Relaxed structures: Pm-3m ScRh3(100) on P21/c NdSe2(100)

5 cells of ScRh3(100) on 2 of NdSe2(100), with [02-1] along [010]; the film is strained by −3.4% and −3.8% in the plane and +4.1% along its normal. The learned potential PET-MAD placed the film on the substrate, for up to three pairs of terminations. DFT then relaxed up to 6 Å on each side of the interface, with the rest of the substrate held and the rest of the film rigid, and the same atoms of each slab alone.

The interface (24 Nd, 45 Rh, 15 Sc and 48 Se atoms), relaxed in r2SCAN+rVV10:
132
Lattice="8.3683 0 0 0 8.4023 0 0 0 50.4" pbc="T T F"
Se 1.005 3.106 7.426
Se 5.189 3.106 7.426
Se 1.088 7.308 7.429
Se 5.273 7.308 7.429
Nd 3.012 1.033 8.302
Nd 7.196 1.033 8.302
Nd 3.265 5.233 8.304
Nd 7.449 5.233 8.304
Se 0.762 0.947 10.641
Se 4.946 0.947 10.641
Se 1.33 5.15 10.641
Se 5.514 5.15 10.641
Se 2.856 3.174 10.672
Se 7.04 3.174 10.672
Se 3.421 7.375 10.671
Se 7.606 7.375 10.671
Nd 0.924 3.096 13.038
Nd 5.108 3.096 13.038
Nd 1.168 7.298 13.038
Nd 5.353 7.298 13.038
Se 3.11 1.014 13.831
Se 7.294 1.014 13.831
Se 3.167 5.215 13.831
Se 7.351 5.215 13.831
Se 1.018 3.115 16.07
Se 5.202 3.115 16.07
Se 1.075 7.316 16.07
Se 5.259 7.316 16.07
Nd 3.016 1.033 16.863
Nd 7.2 1.033 16.863
Nd 3.26 5.234 16.863
Nd 7.445 5.234 16.863
Se 0.757 0.962 19.175
Se 4.941 0.962 19.175
Se 2.849 3.186 19.213
Se 7.033 3.186 19.213
Se 1.335 5.163 19.175
Se 5.519 5.163 19.175
Se 3.427 7.387 19.213
Se 7.611 7.387 19.213
Nd 0.924 3.114 21.525
Nd 5.108 3.114 21.525
Nd 1.168 7.315 21.525
Nd 5.353 7.315 21.525
Se 3.11 1.032 22.318
Se 7.294 1.032 22.318
Se 3.167 5.233 22.318
Se 7.351 5.233 22.318
Se 1.018 3.133 24.557
Se 5.202 3.133 24.557
Se 1.075 7.334 24.557
Se 5.259 7.334 24.557
Nd 3.016 1.051 25.35
Nd 7.2 1.051 25.35
Nd 3.26 5.252 25.35
Nd 7.445 5.252 25.35
Se 0.728 0.972 27.673
Se 4.891 0.966 27.677
Se 2.887 3.189 27.706
Se 7.073 3.207 27.7
Se 1.375 5.171 27.673
Se 5.567 5.19 27.684
Se 3.417 7.377 27.722
Se 7.556 7.415 27.706
Nd 0.943 3.114 30.034
Nd 5.121 3.108 29.971
Nd 1.151 7.303 29.965
Nd 5.306 7.321 30.155
Se 3.074 0.989 30.76
Se 7.232 1.082 30.769
Se 3.207 5.2 30.763
Se 7.397 5.293 30.76
Rh 4.488 0.685 32.79
Rh 1.856 1.506 32.835
Rh 7.789 2.328 32.841
Rh 2.686 3.941 32.823
Rh 0.252 4.767 32.841
Rh 5.998 5.585 32.806
Rh 3.505 6.589 32.791
Rh 6.98 8.088 32.814
Rh 5.249 3.134 32.908
Rh 1.054 7.343 32.908
Rh 6.076 1.425 34.84
Rh 4.402 4.838 34.832
Rh 7.728 6.491 34.842
Sc 5.24 7.334 34.82
Rh 2.756 8.18 34.831
Sc 0.214 0.626 34.875
Sc 3.558 2.29 34.866
Rh 1.059 3.136 34.878
Sc 6.926 3.978 34.877
Sc 1.903 5.648 34.862
Rh 1.058 7.335 36.848
Rh 4.406 0.608 36.865
Rh 1.899 1.452 36.89
Rh 7.748 2.29 36.89
Rh 5.24 3.133 36.851
Rh 2.735 3.979 36.886
Rh 0.219 4.817 36.89
Rh 6.074 5.658 36.865
Rh 3.572 6.498 36.863
Rh 6.91 8.171 36.866
Sc 0.221 0.614 38.886
Rh 6.078 1.453 38.908
Sc 3.568 2.295 38.886
Rh 1.057 3.134 38.908
Sc 6.915 3.975 38.886
Rh 4.404 4.814 38.908
Sc 1.895 5.656 38.886
Rh 7.751 6.495 38.908
Sc 5.242 7.336 38.886
Rh 2.731 8.175 38.908
Rh 4.407 0.612 40.908
Rh 1.897 1.452 40.908
Rh 7.754 2.293 40.908
Rh 5.244 3.133 40.908
Rh 2.733 3.973 40.908
Rh 0.223 4.813 40.908
Rh 6.08 5.654 40.908
Rh 3.571 6.494 40.908
Rh 1.059 7.334 40.908
Rh 6.918 8.174 40.908
Sc 0.226 0.612 42.931
Rh 6.083 1.454 42.894
Sc 3.573 2.292 42.931
Rh 1.062 3.134 42.894
Sc 6.92 3.973 42.931
Rh 4.41 4.814 42.894
Sc 1.9 5.653 42.931
Rh 7.757 6.495 42.894
Sc 5.247 7.334 42.931
Rh 2.736 8.175 42.894

The strained slab of Pm-3m ScRh3(100) alone (45 Rh and 15 Sc atoms), relaxed in r2SCAN+rVV10:
60
Lattice="8.3683 0 0 0 8.4023 0 0 0 23.04" pbc="T T F"
Rh 4.41 0.608 6.487
Rh 1.9 1.448 6.487
Rh 7.758 2.289 6.487
Rh 5.247 3.129 6.487
Rh 2.737 3.969 6.487
Rh 0.226 4.809 6.487
Rh 6.084 5.65 6.487
Rh 3.574 6.49 6.487
Rh 1.063 7.33 6.487
Rh 6.921 8.17 6.487
Sc 0.226 0.609 8.445
Sc 3.574 2.289 8.445
Sc 6.921 3.969 8.445
Sc 1.9 5.65 8.445
Sc 5.247 7.33 8.445
Rh 6.084 1.449 8.481
Rh 1.063 3.129 8.481
Rh 4.41 4.81 8.481
Rh 7.758 6.49 8.481
Rh 2.737 8.171 8.481
Rh 4.41 0.609 10.464
Rh 1.9 1.449 10.464
Rh 7.758 2.289 10.464
Rh 5.247 3.129 10.464
Rh 2.737 3.969 10.464
Rh 0.226 4.81 10.464
Rh 6.084 5.65 10.464
Rh 3.574 6.49 10.464
Rh 1.063 7.33 10.464
Rh 6.921 8.171 10.464
Sc 0.226 0.609 12.476
Rh 6.083 1.448 12.499
Sc 3.573 2.29 12.476
Rh 1.062 3.129 12.499
Sc 6.921 3.97 12.476
Rh 4.409 4.809 12.499
Sc 1.9 5.651 12.476
Rh 7.757 6.49 12.499
Sc 5.247 7.331 12.476
Rh 2.736 8.17 12.499
Rh 4.412 0.608 14.499
Rh 1.902 1.448 14.499
Rh 7.759 2.288 14.499
Rh 5.249 3.128 14.499
Rh 2.738 3.968 14.499
Rh 0.229 4.809 14.499
Rh 6.086 5.649 14.499
Rh 3.576 6.489 14.499
Rh 1.065 7.329 14.499
Rh 6.923 8.17 14.499
Sc 0.231 0.607 16.521
Rh 6.089 1.449 16.484
Sc 3.578 2.287 16.521
Rh 1.068 3.129 16.484
Sc 6.926 3.968 16.521
Rh 4.415 4.81 16.484
Sc 1.905 5.648 16.521
Rh 7.762 6.49 16.484
Sc 5.252 7.329 16.521
Rh 2.741 8.171 16.484

The interface (24 Nd, 45 Rh, 15 Sc and 48 Se atoms), relaxed in r2SCAN+rVV10:
132
Lattice="8.3683 0 0 0 8.4023 0 0 0 50.4" pbc="T T F"
Se 1.005 3.106 7.288
Se 5.189 3.106 7.288
Se 1.088 7.308 7.291
Se 5.273 7.308 7.291
Nd 3.012 1.033 8.164
Nd 7.196 1.033 8.164
Nd 3.265 5.233 8.166
Nd 7.449 5.233 8.166
Se 0.762 0.947 10.503
Se 4.946 0.947 10.503
Se 2.856 3.174 10.534
Se 7.04 3.174 10.534
Se 1.33 5.15 10.503
Se 5.514 5.15 10.503
Se 3.421 7.375 10.533
Se 7.606 7.375 10.533
Nd 0.924 3.096 12.9
Nd 5.108 3.096 12.9
Nd 1.168 7.298 12.9
Nd 5.353 7.298 12.9
Se 3.11 1.014 13.693
Se 7.294 1.014 13.693
Se 3.167 5.215 13.693
Se 7.351 5.215 13.693
Se 1.018 3.115 15.932
Se 5.202 3.115 15.932
Se 1.075 7.316 15.932
Se 5.259 7.316 15.932
Nd 3.016 1.033 16.725
Nd 7.2 1.033 16.725
Nd 3.26 5.234 16.725
Nd 7.445 5.234 16.725
Se 0.757 0.962 19.037
Se 4.941 0.962 19.037
Se 1.335 5.163 19.037
Se 5.519 5.163 19.037
Se 2.849 3.186 19.075
Se 7.033 3.186 19.075
Se 3.427 7.387 19.075
Se 7.611 7.387 19.075
Nd 0.924 3.114 21.387
Nd 5.108 3.114 21.387
Nd 1.168 7.315 21.387
Nd 5.353 7.315 21.387
Se 3.11 1.032 22.18
Se 7.294 1.032 22.18
Se 3.167 5.233 22.18
Se 7.351 5.233 22.18
Se 1.018 3.133 24.419
Se 5.202 3.133 24.419
Se 1.075 7.334 24.419
Se 5.259 7.334 24.419
Nd 3.016 1.051 25.212
Nd 7.2 1.051 25.212
Nd 3.26 5.252 25.212
Nd 7.445 5.252 25.212
Se 4.888 1.026 27.498
Se 5.576 5.13 27.514
Se 3.256 7.329 27.523
Se 7.58 7.429 27.534
Se 0.728 1.068 27.59
Se 2.884 3.174 27.628
Se 7.238 3.2 27.604
Se 1.406 5.17 27.584
Nd 5.371 7.313 29.604
Nd 5.146 3.096 29.754
Nd 1.176 7.329 29.791
Nd 0.996 3.126 30.133
Se 3.164 0.889 30.707
Se 7.164 1.072 30.688
Se 3.324 5.26 30.7
Se 7.431 5.371 30.693
Rh 6.031 1.472 32.895
Rh 4.349 4.795 32.92
Rh 7.682 6.499 32.904
Rh 2.638 8.196 32.907
Sc 0.167 0.623 33.048
Sc 6.866 3.971 33.041
Sc 1.824 5.639 33.039
Sc 3.503 2.31 33.061
Rh 1.003 3.13 33.087
Sc 5.16 7.343 33.201
Rh 4.352 0.643 35.035
Rh 5.188 3.139 35.033
Rh 6.014 5.638 35.033
Rh 3.479 6.504 35.025
Rh 0.995 7.336 35.023
Rh 6.876 8.174 35.029
Rh 1.84 1.436 35.068
Rh 7.673 2.292 35.062
Rh 2.692 3.983 35.063
Rh 0.156 4.839 35.055
Sc 0.159 0.616 37.075
Rh 6.02 1.46 37.072
Sc 3.509 2.299 37.077
Rh 0.997 3.136 37.062
Sc 6.857 3.981 37.076
Rh 4.346 4.818 37.069
Sc 1.835 5.657 37.073
Rh 7.693 6.499 37.07
Sc 5.18 7.339 37.053
Rh 2.668 8.18 37.07
Rh 4.345 0.618 39.092
Rh 1.834 1.457 39.091
Rh 7.692 2.299 39.092
Rh 5.182 3.138 39.091
Rh 2.671 3.979 39.092
Rh 0.161 4.818 39.091
Rh 6.018 5.659 39.092
Rh 3.508 6.499 39.091
Rh 0.997 7.34 39.092
Rh 6.855 8.179 39.091
Sc 0.161 0.62 41.075
Rh 6.018 1.459 41.098
Sc 3.508 2.301 41.075
Rh 0.997 3.14 41.098
Sc 6.856 3.981 41.075
Rh 4.344 4.82 41.098
Sc 1.835 5.662 41.075
Rh 7.691 6.5 41.098
Sc 5.182 7.342 41.075
Rh 2.67 8.181 41.098
Rh 4.346 0.617 43.037
Rh 1.837 1.454 43.035
Rh 7.693 2.297 43.037
Rh 5.184 3.134 43.035
Rh 2.672 3.978 43.037
Rh 0.163 4.814 43.035
Rh 6.019 5.658 43.037
Rh 3.511 6.495 43.035
Rh 0.999 7.338 43.037
Rh 6.858 8.175 43.035

The strained slab of Pm-3m ScRh3(100) alone (45 Rh and 15 Sc atoms), relaxed in r2SCAN+rVV10:
60
Lattice="8.3683 0 0 0 8.4023 0 0 0 23.04" pbc="T T F"
Sc 0.176 0.616 6.398
Sc 3.523 2.296 6.398
Sc 6.871 3.977 6.398
Sc 1.85 5.657 6.398
Sc 5.197 7.338 6.399
Rh 6.034 1.457 6.583
Rh 1.013 3.136 6.584
Rh 4.361 4.816 6.584
Rh 7.708 6.498 6.584
Rh 2.686 8.178 6.584
Rh 4.36 0.616 8.529
Rh 1.85 1.456 8.53
Rh 7.708 2.296 8.53
Rh 5.197 3.136 8.53
Rh 2.687 3.976 8.53
Rh 0.176 4.817 8.53
Rh 6.034 5.657 8.529
Rh 3.523 6.497 8.529
Rh 1.013 7.337 8.53
Rh 6.871 8.178 8.53
Sc 0.176 0.616 10.537
Sc 3.523 2.296 10.537
Sc 6.871 3.977 10.537
Sc 1.85 5.657 10.537
Sc 5.197 7.337 10.537
Rh 6.034 1.456 10.574
Rh 1.013 3.136 10.574
Rh 4.36 4.816 10.574
Rh 7.708 6.497 10.574
Rh 2.687 8.178 10.573
Rh 4.36 0.616 12.578
Rh 1.85 1.456 12.576
Rh 7.707 2.297 12.578
Rh 5.197 3.136 12.576
Rh 2.686 3.977 12.578
Rh 0.176 4.817 12.576
Rh 6.034 5.658 12.578
Rh 3.523 6.497 12.576
Rh 1.013 7.338 12.578
Rh 6.87 8.178 12.576
Sc 0.176 0.619 14.561
Rh 6.033 1.458 14.584
Sc 3.524 2.299 14.561
Rh 1.012 3.138 14.584
Sc 6.871 3.979 14.561
Rh 4.359 4.818 14.584
Sc 1.85 5.66 14.561
Rh 7.706 6.499 14.584
Sc 5.197 7.34 14.561
Rh 2.686 8.179 14.584
Rh 4.361 0.615 16.523
Rh 1.852 1.452 16.521
Rh 7.708 2.295 16.523
Rh 5.199 3.132 16.521
Rh 2.687 3.976 16.523
Rh 0.179 4.813 16.521
Rh 6.035 5.656 16.523
Rh 3.526 6.493 16.521
Rh 1.014 7.337 16.523
Rh 6.873 8.174 16.521
